Relaxed structures from a DFT study of these cases:
- solid W(C6H9)(C5H5)(CO)2 (C6H9 has SMILES C1=CCCC[CH-]1); molecular crystal, 4 formula units per primitive cell, hypothetical packing copied from the Cr analogue
- gaseous W(C6H9)(C5H5)(CO)2 (C6H9 has SMILES C1=CCCC[CH-]1); 4 formula units per primitive cell, hypothetical packing copied from the Cr analogue

They can include metastable forms, forms that only their symmetry keeps from distorting, and reference structures, such as a clean host or a free molecule. Many lattices were held, and may come from another functional.

The crystal (W(C6H9)(C5H5)(CO)2), relaxed in rev-vdW-DF2 with the lattice free:
{"group": "P2_1/c", "cell": {"a": 13.287, "b": 7.486, "c": 12.046, "beta": 108.7}, "sites": [["C", "4e", 0.0355, 0.6899, 0.2364], ["C", "4e", 0.0595, 0.6256, 0.1356], ["C", "4e", 0.1117, 0.6156, 0.3382], ["C", "4e", 0.1438, 0.0089, 0.1403], ["C", "4e", 0.1507, 0.5134, 0.1756], ["C", "4e", 0.1828, 0.507, 0.3007], ["C", "4e", 0.218, 0.5117, 0.8675], ["C", "4e", 0.3166, 0.6468, 0.6358], ["C", "4e", 0.3596, 0.7483, 0.7411], ["C", "4e", 0.361, 0.0382, 0.1286], ["C", "4e", 0.3819, 0.1473, 0.2416], ["C", "4e", 0.3826, 0.6485, 0.8477], ["C", "4e", 0.4303, 0.0369, 0.3533], ["H", "4e", 0.0146, 0.6569, 0.045], ["H", "4e", 0.0309, 0.2243, 0.7649], ["H", "4e", 0.1132, 0.6351, 0.4282], ["H", "4e", 0.1888, 0.0549, 0.6199], ["H", "4e", 0.2494, 0.0689, 0.8576], ["H", "4e", 0.2925, 0.7226, 0.5535], ["H", "4e", 0.3059, 0.2038, 0.2433], ["H", "4e", 0.3079, 0.1147, 0.0547], ["H", "4e", 0.3715, 0.6071, 0.2405], ["H", "4e", 0.4104, 0.725, 0.9296], ["H", "4e", 0.4228, 0.1111, 0.4295], ["H", "4e", 0.4344, 0.2388, 0.7407], ["H", "4e", 0.4367, 0.02, 0.1088], ["H", "4e", 0.4831, 0.5192, 0.13], ["O", "4e", 0.1072, 0.126, 0.0737], ["O", "4e", 0.2303, 0.095, 0.4434], ["W", "4e", 0.1991, 0.6899, 0.7453]]}

A free molecule (13 C, 14 H, 2 O and 1 W atoms), relaxed in rev-vdW-DF2:
30
pbc="F F F"
H -1.64 -2.194 -0.197
H -2.154 -2.957 1.308
H -3.083 -0.592 0.837
H -2.388 -0.846 2.443
H -0.015 -2.612 2.359
H 0.354 -3.149 0.715
H -1.613 1.361 1.421
H 1.829 -1.2 1.299
H 0.789 0.964 2.036
H 0.92 1.4 -3.435
H -0.471 3.13 -1.877
H 3.045 0.513 -2.001
H 0.781 3.292 0.51
H 2.95 1.678 0.433
O 0.753 -2.411 -1.848
O -2.607 0.09 -1.729
C 0.563 -1.345 -1.382
C -1.512 0.199 -1.309
C -1.553 -2.129 0.898
C -2.136 -0.789 1.365
C -0.082 -2.317 1.292
C -1.18 0.378 1.199
C 0.755 -1.062 1.131
C 0.198 0.193 1.533
C 1.157 1.669 -2.409
C 0.425 2.588 -1.588
C 2.283 1.206 -1.653
C 1.093 2.682 -0.335
C 2.238 1.83 -0.376
W 0.299 0.433 -0.641

A free molecule (13 C, 14 H, 2 O and 1 W atoms), relaxed in rev-vdW-DF2:
30
pbc="F F F"
H -2.594 -0.403 -0.801
H -3.325 0.819 -1.842
H -1.411 -0.575 -2.874
H -1.28 1.178 -3.065
H -2.242 2.632 -0.682
H -2.808 1.536 0.585
H 0.943 0.142 -2.365
H -0.455 2.256 1.099
H 1.344 1.906 -0.621
H 1.882 -3.148 1.012
H 3.21 -1.4 -0.569
H 1.005 -1.822 3.186
H 3.144 1.024 0.644
H 1.78 0.761 2.973
O -2.231 -0.616 2.083
O -0.86 -2.689 -1.314
C -1.234 -0.567 1.456
C -0.388 -1.845 -0.639
C -2.398 0.555 -1.306
C -1.258 0.362 -2.315
C -2.092 1.622 -0.249
C 0.121 0.387 -1.682
C -0.665 1.575 0.265
C 0.398 1.363 -0.671
C 2.033 -2.091 1.217
C 2.721 -1.165 0.374
C 1.57 -1.392 2.363
C 2.678 0.113 1.012
C 1.966 -0.024 2.244
W 0.448 -0.495 0.483
